Relaxed structures from a DFT study of Al substituting for Sc at the Σ3 (112)[1-10] symmetric tilt grain boundary in L12 Al3Sc

They can include metastable forms and reference structures, such as a clean host or a free molecule. Learned potentials proposed many of the starting structures, and made any amorphous part.

A periodic cell (180 Al and 60 Sc atoms), relaxed in r2SCAN with the first 40 atoms held:
240
Lattice="11.5587 7.0782 0 -11.5587 7.0782 0 0 0 25.6101" pbc="T T T"
Sc 0 2.244 0.125
Sc 0 9.322 0.125
Al -7.167 4.613 0.354
Al -4.392 4.613 0.354
Al 4.392 4.613 0.354
Al 7.167 4.613 0.354
Al -1.486 4.699 0.416
Al 1.485 4.699 0.416
Al -1.486 11.777 0.416
Al 1.485 11.777 0.416
Sc -2.957 2.21 0.86
Sc 2.957 2.21 0.86
Al -5.78 9.195 0.866
Al 5.779 9.195 0.866
Sc -2.957 9.288 0.86
Sc 2.957 9.288 0.86
Al -10.169 7.025 1.826
Al -1.39 7.025 1.826
Al 1.39 7.025 1.826
Al 10.169 7.025 1.826
Al -7.186 6.944 1.862
Al -4.374 6.944 1.862
Al 4.373 6.943 1.862
Al 7.185 6.943 1.862
Al -5.78 4.835 23.697
Sc -2.883 4.805 23.654
Sc 2.883 4.805 23.654
Al 5.779 4.835 23.697
Sc -2.883 11.883 23.654
Sc 2.883 11.883 23.654
Al 0 4.733 23.753
Al 0 11.811 23.753
Al -9.997 7.127 24.718
Al -1.562 7.127 24.718
Al 1.562 7.127 24.718
Al 9.997 7.127 24.718
Al -7.208 7.172 24.718
Al -4.351 7.172 24.718
Al 4.351 7.172 24.718
Al 7.208 7.172 24.718
Al -2.899 4.57 2.745
Al 2.902 4.569 2.745
Al -2.899 11.648 2.746
Al 2.902 11.648 2.745
Sc -5.779 4.561 2.778
Sc 0.001 4.614 2.779
Sc 5.78 4.561 2.778
Sc 0.001 11.693 2.779
Al -1.422 2.218 3.41
Al 1.423 2.219 3.411
Al -1.422 9.296 3.41
Al 1.424 9.297 3.411
Al -7.222 9.277 3.472
Al -4.334 9.278 3.473
Al 4.336 9.277 3.472
Al 7.224 9.278 3.473
Sc -8.674 6.962 4.358
Al -5.779 6.959 4.356
Sc -2.882 6.964 4.359
Al 0.001 6.98 4.352
Sc 2.885 6.962 4.358
Al 5.78 6.959 4.356
Sc 8.676 6.964 4.359
Al 0.001 14.058 4.352
Al -7.223 4.608 5.23
Al -4.331 4.608 5.228
Al -1.442 4.619 5.224
Al 1.446 4.618 5.223
Al 4.335 4.608 5.23
Al 7.228 4.608 5.228
Al -1.442 11.697 5.224
Al 1.446 11.696 5.223
Al -2.88 2.249 5.988
Sc 0.001 2.254 5.977
Al 2.883 2.25 5.989
Sc -5.778 9.311 6
Al -2.88 9.328 5.988
Sc 0.001 9.332 5.977
Al 2.883 9.329 5.989
Sc 5.781 9.311 6
Al -7.23 6.949 6.861
Al -4.326 6.949 6.861
Al 4.329 6.949 6.861
Al 7.233 6.949 6.861
Al -10.117 6.962 6.87
Al -1.437 6.963 6.87
Al 1.441 6.962 6.87
Al 10.121 6.963 6.87
Al 0.002 4.614 7.749
Al 0.002 11.692 7.749
Al -5.777 4.586 7.753
Sc -2.891 4.605 7.766
Sc 2.896 4.604 7.766
Al 5.781 4.586 7.753
Sc -2.891 11.683 7.766
Sc 2.896 11.683 7.766
Al -1.43 2.239 8.479
Al 1.434 2.24 8.48
Al -7.228 9.292 8.472
Al -4.328 9.293 8.474
Al -1.43 9.317 8.479
Al 1.434 9.318 8.48
Al 4.331 9.293 8.472
Al 7.231 9.293 8.473
Sc -5.778 6.944 9.338
Sc 5.78 6.944 9.338
Al -8.654 6.949 9.386
Al -2.901 6.95 9.386
Al 2.905 6.949 9.386
Al 8.658 6.95 9.386
Sc 0.002 6.977 9.406
Sc 0.002 14.055 9.406
Al -1.491 4.691 10.374
Al 1.497 4.691 10.374
Al -1.491 11.77 10.374
Al 1.497 11.769 10.374
Al -7.196 4.658 10.486
Al -4.357 4.659 10.487
Al 4.362 4.658 10.486
Al 7.202 4.659 10.487
Sc -2.881 2.27 10.849
Sc 2.886 2.27 10.85
Sc -2.881 9.349 10.849
Sc 2.886 9.348 10.85
Al 0.002 2.341 10.948
Al -5.778 9.318 10.893
Al 5.781 9.318 10.893
Al 0.002 9.419 10.948
Al -9.998 7.028 11.914
Al -7.206 6.983 11.917
Al -4.35 6.982 11.915
Al -1.558 7.027 11.914
Al 1.561 7.029 11.914
Al 4.353 6.983 11.917
Al 7.208 6.982 11.916
Al 10.001 7.027 11.914
Sc 0.003 4.83 12.927
Sc 0.003 11.908 12.926
Al -1.482 2.376 13.22
Al 1.487 2.377 13.221
Al -7.164 9.542 13.16
Al -4.391 9.541 13.159
Al -1.482 9.454 13.22
Al 1.487 9.455 13.221
Al 4.394 9.541 13.16
Al 7.168 9.541 13.159
Sc -2.956 4.866 13.664
Sc 2.958 4.865 13.665
Al -5.778 4.961 13.665
Al 5.78 4.961 13.665
Sc -2.956 11.944 13.664
Sc 2.957 11.943 13.666
Al -10.169 7.129 14.631
Al -1.386 7.13 14.63
Al 1.39 7.129 14.631
Al 10.172 7.13 14.63
Al -7.183 7.212 14.665
Al -4.372 7.212 14.665
Al 4.376 7.212 14.665
Al 7.187 7.212 14.665
Al -2.9 2.507 15.549
Al -2.9 9.585 15.549
Sc 0.001 2.461 15.584
Al 2.901 2.506 15.55
Sc 0.001 9.54 15.584
Sc -5.778 9.594 15.583
Al 2.901 9.584 15.55
Sc 5.781 9.594 15.583
Al -1.422 4.857 16.215
Al 1.424 4.858 16.215
Al -1.422 11.935 16.215
Al 1.424 11.936 16.215
Al -7.222 4.877 16.276
Al -4.335 4.878 16.275
Al 4.337 4.877 16.276
Al 7.224 4.878 16.275
Al 0 0.096 17.157
Sc -8.674 7.19 17.163
Al -5.778 7.196 17.16
Sc -2.883 7.192 17.161
Al 0 7.174 17.156
Sc 2.884 7.19 17.163
Al 5.78 7.196 17.16
Sc 8.675 7.192 17.161
Al -1.445 2.458 18.027
Al 1.444 2.457 18.029
Al -7.226 9.546 18.033
Al -4.333 9.546 18.034
Al -1.444 9.536 18.027
Al 1.444 9.535 18.029
Al 4.332 9.546 18.033
Al 7.225 9.546 18.034
Sc -5.779 4.843 18.804
Al -2.881 4.825 18.793
Sc 0.001 4.822 18.781
Al 2.882 4.827 18.792
Sc 5.78 4.843 18.804
Al -2.881 11.904 18.793
Sc 0.001 11.9 18.782
Al 2.881 11.905 18.792
Al -10.12 7.191 19.675
Al -7.231 7.205 19.665
Al -4.327 7.205 19.665
Al -1.439 7.192 19.674
Al 1.439 7.191 19.675
Al 4.328 7.205 19.665
Al 7.232 7.205 19.665
Al 10.12 7.192 19.674
Sc -2.894 2.471 20.57
Al 0 2.462 20.554
Sc 2.893 2.471 20.57
Sc -2.894 9.549 20.57
Al 0 9.54 20.554
Sc 2.893 9.549 20.57
Al -5.779 9.567 20.557
Al 5.779 9.567 20.557
Al -1.432 4.836 21.284
Al 1.432 4.837 21.284
Al -7.229 4.861 21.278
Al -4.329 4.861 21.276
Al 4.33 4.861 21.278
Al 7.23 4.861 21.276
Al -1.432 11.914 21.284
Al 1.432 11.915 21.284
Sc -5.779 7.209 22.141
Sc 5.78 7.209 22.141
Sc 0 0.099 22.211
Al -8.656 7.203 22.19
Al -2.903 7.204 22.189
Sc 0 7.177 22.211
Al 2.903 7.203 22.19
Al 8.656 7.204 22.189
Al -1.494 2.384 23.179
Al 1.493 2.384 23.179
Al -1.494 9.462 23.179
Al 1.493 9.462 23.179
Al -7.2 9.495 23.289
Al -4.36 9.496 23.288
Al 4.358 9.495 23.29
Al 7.198 9.496 23.288

A slab (181 Al and 59 Sc atoms, net moment 1 μB), relaxed in r2SCAN with the first 40 atoms held:
240
Lattice="11.5587 7.0782 0 -11.5587 7.0782 0 0 0 37.88" pbc="T T F"
Sc -2.837 4.815 17.928
Sc 2.929 4.818 17.918
Sc -2.837 11.892 17.928
Sc 2.929 11.896 17.918
Al -5.735 4.847 17.97
Al 0.047 4.75 18.023
Al 5.824 4.847 17.97
Al 0.047 11.828 18.023
Al -9.948 7.14 18.99
Al -1.516 7.138 18.99
Al 1.611 7.14 18.99
Al 10.043 7.139 18.99
Al -7.164 7.185 18.992
Al -4.304 7.18 18.992
Al 4.395 7.185 18.992
Al 7.255 7.18 18.992
Sc 0.047 2.251 20.009
Sc 0.047 9.329 20.009
Al -7.126 4.617 20.231
Al -4.346 4.615 20.234
Al 4.433 4.617 20.231
Al 7.213 4.615 20.234
Al -1.445 4.704 20.295
Al 1.534 4.707 20.292
Al -1.445 11.782 20.295
Al 1.534 11.785 20.292
Sc -2.911 2.212 20.728
Sc 2.998 2.212 20.741
Al -5.736 9.197 20.747
Al 5.823 9.198 20.747
Sc -2.911 9.29 20.728
Sc 2.998 9.29 20.741
Al -7.139 6.947 21.748
Al 4.42 6.946 21.748
Al -10.132 7.026 21.709
Al -1.352 7.026 21.714
Al 1.427 7.026 21.709
Al 10.207 7.026 21.714
Al -4.331 6.947 21.751
Al 7.228 6.947 21.751
Al 9.013 7.14 6.495
Al -2.875 7.22 6.474
Al 0.134 0.584 6.563
Al -0.055 7.323 6.621
Al 6.086 7.243 6.667
Al -5.701 7.304 6.664
Al -1.483 2.554 7.217
Al 1.569 2.627 7.165
Al 4.389 9.398 7.173
Al -7.241 9.53 7.22
Al -1.573 9.522 7.202
Al 1.571 9.462 7.156
Al 7.424 9.526 7.246
Al -4.264 9.483 7.259
Sc -0.055 12.034 7.522
Al -5.708 4.803 7.894
Al 5.767 4.814 7.932
Al 0.073 4.885 7.926
Sc 3.005 11.835 7.986
Sc -2.832 4.841 8.101
Sc 2.949 4.842 8.075
Sc -2.975 11.896 8.093
Al -10.029 7.191 8.815
Al -7.219 7.213 8.907
Al -1.458 7.221 8.938
Al 1.536 7.222 8.871
Al 4.375 7.202 8.903
Al 10.163 7.217 8.927
Al -4.255 7.205 8.959
Al 7.355 7.249 9.009
Al 2.938 2.47 9.724
Al 2.945 9.531 9.72
Sc 0.043 9.553 9.721
Al -2.817 2.486 9.774
Sc 0.072 2.511 9.775
Sc -5.74 9.557 9.803
Al -2.859 9.55 9.773
Sc 5.839 9.555 9.779
Al -7.189 4.844 10.535
Al -1.363 11.947 10.492
Al 1.458 11.946 10.451
Al -4.298 4.847 10.567
Al -1.374 4.863 10.57
Al 1.498 4.865 10.565
Al 4.381 4.858 10.572
Al 7.265 4.851 10.596
Al 0.06 0.131 11.4
Sc -8.631 7.21 11.426
Al -5.746 7.202 11.427
Al 0.058 7.215 11.411
Sc 2.941 7.213 11.446
Al 5.827 7.209 11.43
Sc -2.844 7.197 11.457
Sc 8.73 7.205 11.474
Al 1.488 9.569 12.246
Al -1.383 2.482 12.286
Al 1.494 2.485 12.278
Al -7.18 9.558 12.287
Al -4.291 9.554 12.292
Al -1.389 9.564 12.261
Al 4.385 9.557 12.276
Al 7.276 9.561 12.289
Sc -5.738 4.848 13.074
Al -2.836 4.829 13.09
Sc 0.05 4.849 13.073
Al 2.933 4.838 13.086
Sc 5.83 4.85 13.086
Al -2.83 11.908 13.083
Sc 0.051 11.927 13.053
Al 2.925 11.914 13.056
Al -10.067 7.212 13.938
Al -7.191 7.216 13.93
Al -4.282 7.216 13.939
Al -1.392 7.214 13.945
Al 1.49 7.218 13.939
Al 4.371 7.22 13.936
Al 7.282 7.22 13.945
Al 10.172 7.213 13.95
Al 0.048 2.475 14.814
Sc 2.942 2.482 14.846
Al -5.732 9.573 14.81
Sc -2.845 9.558 14.84
Al 0.046 9.559 14.802
Sc 2.938 9.565 14.831
Al 5.825 9.578 14.81
Sc -2.846 2.481 14.85
Al -7.184 4.873 15.543
Al 4.379 4.872 15.549
Al 1.478 11.929 15.548
Al -4.285 4.869 15.552
Al -1.388 4.852 15.559
Al 1.479 4.853 15.555
Al 7.279 4.87 15.553
Al -1.384 11.927 15.555
Sc -5.733 7.221 16.411
Sc 5.825 7.223 16.412
Sc 0.047 0.114 16.482
Al -8.609 7.216 16.454
Al -2.858 7.216 16.463
Sc 0.046 7.195 16.477
Al 2.95 7.221 16.458
Al 8.702 7.215 16.464
Al -1.45 2.394 17.459
Al 1.546 2.394 17.456
Al -1.45 9.473 17.453
Al 1.544 9.475 17.451
Al -7.154 9.506 17.561
Al -4.308 9.504 17.569
Al 4.403 9.507 17.558
Al 7.25 9.504 17.577
Al -2.857 4.576 22.624
Al 2.944 4.574 22.623
Al -2.857 11.655 22.625
Al 2.944 11.652 22.623
Sc -5.739 4.563 22.656
Sc 0.046 4.615 22.651
Sc 5.819 4.563 22.656
Sc 0.046 11.694 22.651
Al -1.382 2.221 23.289
Al 1.465 2.219 23.291
Al -1.382 9.3 23.289
Al 1.465 9.298 23.291
Al 7.268 9.28 23.35
Al -7.175 9.28 23.355
Al -4.29 9.28 23.35
Al 4.384 9.28 23.355
Sc -8.63 6.974 24.237
Al -5.73 6.965 24.233
Al 0.036 6.984 24.223
Sc 2.929 6.974 24.237
Al 5.828 6.965 24.233
Al 0.036 14.062 24.223
Sc -2.843 6.971 24.262
Sc 8.715 6.971 24.262
Al -7.177 4.61 25.11
Al -4.293 4.61 25.101
Al -1.399 4.611 25.089
Al 1.488 4.612 25.101
Al 4.381 4.61 25.11
Al 7.265 4.61 25.101
Al -1.399 11.689 25.089
Al 1.488 11.69 25.1
Al -2.841 2.234 25.895
Sc 0.035 2.249 25.861
Al 2.933 2.243 25.914
Sc -5.723 9.32 25.879
Al -2.841 9.313 25.895
Sc 0.035 9.327 25.861
Al 2.933 9.321 25.914
Sc 5.836 9.32 25.879
Al -10.11 6.968 26.729
Al -7.14 6.963 26.731
Al 1.448 6.968 26.728
Al 4.419 6.963 26.731
Al -4.29 6.959 26.797
Al -1.398 6.962 26.791
Al 7.269 6.959 26.797
Al 10.16 6.962 26.791
Sc -2.843 4.563 27.541
Sc -2.843 11.641 27.541
Al -5.717 4.586 27.65
Al 0.029 4.587 27.639
Sc 2.933 4.627 27.609
Al 5.842 4.586 27.65
Al 0.029 11.665 27.639
Sc 2.933 11.705 27.607
Al 1.449 2.273 28.44
Al -1.379 9.305 28.45
Al -7.139 9.352 28.442
Al 1.449 9.352 28.44
Al 4.42 9.352 28.442
Al -1.379 2.226 28.45
Al -4.305 9.302 28.455
Al 7.253 9.302 28.455
Al -8.625 7.112 28.992
Al 2.934 7.115 28.99
Al -2.843 6.848 29.329
Al 8.715 6.848 29.33
Sc -5.773 6.953 29.366
Sc 0.089 6.952 29.363
Sc 5.785 6.954 29.366
Sc 0.089 14.03 29.363
Al -7.058 4.491 30.185
Al -4.261 4.541 30.177
Al -1.426 4.542 30.18
Al 1.364 4.491 30.178
Al 4.503 4.489 30.185
Al 7.298 4.541 30.177
Al -1.425 11.62 30.18
Al 1.367 11.571 30.178
Sc -2.841 2.107 30.911
Sc 2.938 2.116 30.923
Al 0.013 2.338 30.923
Sc -2.84 9.185 30.911
Sc 2.938 9.194 30.923
Al -5.7 9.416 30.929
Al 0.013 9.418 30.922
Al 5.858 9.417 30.928
Al -8.632 6.219 31.406
Al 2.927 6.218 31.401

A slab (180 Al and 60 Sc atoms, net moment 0.8 μB), relaxed in r2SCAN with the first 40 atoms held:
240
Lattice="11.5587 7.0782 0 -11.5587 7.0782 0 0 0 37.88" pbc="T T F"
Sc -2.837 4.815 17.928
Sc 2.929 4.818 17.918
Sc -2.837 11.892 17.928
Sc 2.929 11.896 17.918
Al -5.735 4.847 17.97
Al 0.047 4.75 18.023
Al 5.824 4.847 17.97
Al 0.047 11.828 18.023
Al -9.948 7.14 18.99
Al -1.516 7.138 18.99
Al 1.611 7.14 18.99
Al 10.043 7.139 18.99
Al -7.164 7.185 18.992
Al -4.304 7.18 18.992
Al 4.395 7.185 18.992
Al 7.255 7.18 18.992
Sc 0.047 2.251 20.009
Sc 0.047 9.329 20.009
Al -7.126 4.617 20.231
Al -4.346 4.615 20.234
Al 4.433 4.617 20.231
Al 7.213 4.615 20.234
Al -1.445 4.704 20.295
Al 1.534 4.707 20.292
Al -1.445 11.782 20.295
Al 1.534 11.785 20.292
Sc -2.911 2.212 20.728
Sc 2.998 2.212 20.741
Al -5.736 9.197 20.747
Al 5.823 9.198 20.747
Sc -2.911 9.29 20.728
Sc 2.998 9.29 20.741
Al -7.139 6.947 21.748
Al 4.42 6.946 21.748
Al -10.132 7.026 21.709
Al -1.352 7.026 21.714
Al 1.427 7.026 21.709
Al 10.207 7.026 21.714
Al -4.331 6.947 21.751
Al 7.228 6.947 21.751
Al -2.558 7.114 6.482
Al 9.001 7.112 6.482
Al 0.109 0.63 6.585
Al 0.109 7.705 6.584
Al -5.49 7.107 6.697
Al 6.066 7.109 6.699
Al 1.719 2.566 7.125
Al 1.717 9.641 7.126
Al -1.658 2.513 7.182
Al -7.132 9.399 7.236
Al 4.426 9.4 7.235
Al -1.657 9.591 7.181
Al -4.277 9.435 7.281
Al 7.281 9.435 7.283
Sc -0.049 4.976 7.475
Sc -0.049 12.055 7.474
Al -5.761 4.739 7.981
Al 5.799 4.739 7.981
Sc 3.022 4.82 8.019
Sc 3.02 11.897 8.02
Sc -2.985 4.816 8.106
Sc -2.984 11.895 8.106
Al -10.012 7.202 8.794
Al 1.545 7.201 8.794
Al -7.164 7.205 8.934
Al -1.415 7.204 8.917
Al 4.394 7.206 8.936
Al 10.143 7.205 8.917
Al -4.236 7.225 9.043
Al 7.322 7.225 9.043
Sc 0.058 2.498 9.682
Al 2.951 2.455 9.706
Al 2.951 9.534 9.707
Sc 0.058 9.577 9.681
Al -2.844 2.46 9.78
Sc -5.724 9.546 9.846
Al -2.844 9.538 9.78
Sc 5.834 9.546 9.846
Al -1.357 4.869 10.489
Al 1.458 4.877 10.46
Al -1.357 11.948 10.49
Al 1.458 11.956 10.46
Al -7.194 4.842 10.57
Al -4.292 4.839 10.613
Al 4.365 4.842 10.57
Al 7.267 4.84 10.613
Al 0.062 0.14 11.38
Sc -8.628 7.207 11.429
Al 0.062 7.218 11.379
Sc 2.93 7.207 11.429
Al -5.739 7.195 11.453
Sc -2.831 7.193 11.476
Al 5.819 7.195 11.454
Sc 8.727 7.193 11.476
Al 1.485 2.496 12.232
Al 1.485 9.575 12.232
Al -1.378 2.487 12.253
Al -7.184 9.548 12.297
Al -4.282 9.548 12.312
Al 4.375 9.548 12.297
Al 7.276 9.548 12.312
Al -1.378 9.566 12.253
Sc -5.737 4.84 13.09
Al -2.826 4.826 13.088
Al 2.92 4.835 13.066
Sc 5.822 4.84 13.09
Sc 0.051 4.855 13.052
Al -2.826 11.904 13.088
Sc 0.051 11.933 13.052
Al 2.92 11.913 13.066
Al -10.071 7.218 13.929
Al -7.194 7.213 13.937
Al -1.385 7.216 13.943
Al 1.488 7.218 13.929
Al 4.365 7.213 13.937
Al 10.174 7.216 13.943
Al -4.278 7.213 13.951
Al 7.28 7.213 13.951
Sc -2.842 2.479 14.847
Al 0.047 2.481 14.798
Sc 2.936 2.484 14.834
Al -5.735 9.572 14.82
Sc -2.842 9.557 14.847
Al 0.047 9.559 14.798
Sc 2.936 9.562 14.834
Al 5.824 9.572 14.82
Al -7.185 4.87 15.548
Al 1.477 4.853 15.547
Al 4.373 4.87 15.548
Al 1.477 11.931 15.547
Al -1.383 4.849 15.555
Al -4.281 4.866 15.556
Al 7.277 4.867 15.556
Al -1.383 11.928 15.555
Sc -5.735 7.219 16.415
Sc 5.824 7.219 16.415
Sc 0.047 0.118 16.475
Al -8.611 7.219 16.455
Al -2.857 7.215 16.464
Sc 0.047 7.196 16.475
Al 2.948 7.219 16.455
Al 8.702 7.215 16.465
Al -1.449 2.395 17.455
Al 1.544 2.396 17.451
Al -1.448 9.473 17.455
Al 1.544 9.474 17.451
Al -7.156 9.507 17.561
Al -4.309 9.503 17.574
Al 4.403 9.506 17.56
Al 7.25 9.504 17.575
Al -2.857 4.576 22.625
Al 2.944 4.574 22.624
Al -2.857 11.655 22.625
Al 2.944 11.652 22.623
Sc -5.739 4.563 22.656
Sc 0.046 4.615 22.652
Sc 5.819 4.563 22.656
Sc 0.046 11.694 22.651
Al -1.382 2.222 23.289
Al 1.465 2.219 23.291
Al -1.382 9.3 23.288
Al 1.465 9.298 23.291
Al 7.269 9.28 23.35
Al -7.175 9.281 23.356
Al -4.29 9.28 23.35
Al 4.384 9.28 23.355
Sc -8.63 6.974 24.237
Al -5.73 6.966 24.233
Al 0.036 6.984 24.223
Sc 2.929 6.974 24.237
Al 5.828 6.965 24.233
Al 0.036 14.063 24.223
Sc -2.844 6.971 24.262
Sc 8.715 6.971 24.262
Al -7.177 4.61 25.11
Al -4.293 4.61 25.101
Al -1.399 4.611 25.089
Al 1.488 4.612 25.101
Al 4.381 4.61 25.111
Al 7.265 4.61 25.101
Al -1.399 11.69 25.089
Al 1.488 11.691 25.1
Al -2.841 2.234 25.895
Sc 0.035 2.249 25.861
Al 2.933 2.243 25.915
Sc -5.723 9.319 25.879
Al -2.841 9.313 25.895
Sc 0.035 9.328 25.86
Al 2.933 9.321 25.913
Sc 5.836 9.32 25.879
Al -10.11 6.968 26.729
Al -7.14 6.963 26.732
Al 1.447 6.968 26.727
Al 4.419 6.962 26.73
Al -4.29 6.959 26.797
Al -1.399 6.962 26.791
Al 7.269 6.959 26.797
Al 10.16 6.962 26.791
Sc -2.844 4.563 27.541
Sc -2.843 11.641 27.541
Al -5.717 4.586 27.65
Al 0.028 4.587 27.639
Sc 2.933 4.628 27.61
Al 5.842 4.586 27.649
Al 0.029 11.665 27.64
Sc 2.933 11.705 27.606
Al 1.449 2.272 28.44
Al -1.379 9.305 28.45
Al -7.139 9.351 28.442
Al 1.448 9.352 28.439
Al 4.42 9.353 28.441
Al -1.38 2.226 28.451
Al -4.305 9.302 28.456
Al 7.253 9.302 28.455
Al -8.625 7.111 28.994
Al 2.934 7.117 28.987
Al -2.843 6.848 29.329
Al 8.715 6.848 29.329
Sc -5.773 6.953 29.367
Sc 0.09 6.952 29.362
Sc 5.784 6.953 29.366
Sc 0.089 14.03 29.364
Al -7.061 4.492 30.186
Al -4.262 4.541 30.177
Al -1.427 4.542 30.18
Al 1.36 4.49 30.177
Al 4.506 4.488 30.185
Al 7.299 4.541 30.177
Al -1.424 11.62 30.179
Al 1.369 11.572 30.178
Sc -2.842 2.107 30.911
Sc 2.938 2.118 30.923
Al 0.011 2.338 30.924
Sc -2.839 9.185 30.911
Sc 2.938 9.191 30.922
Al -5.699 9.415 30.93
Al 0.014 9.418 30.922
Al 5.856 9.417 30.927
Al -8.632 6.222 31.409
Al 2.927 6.214 31.396
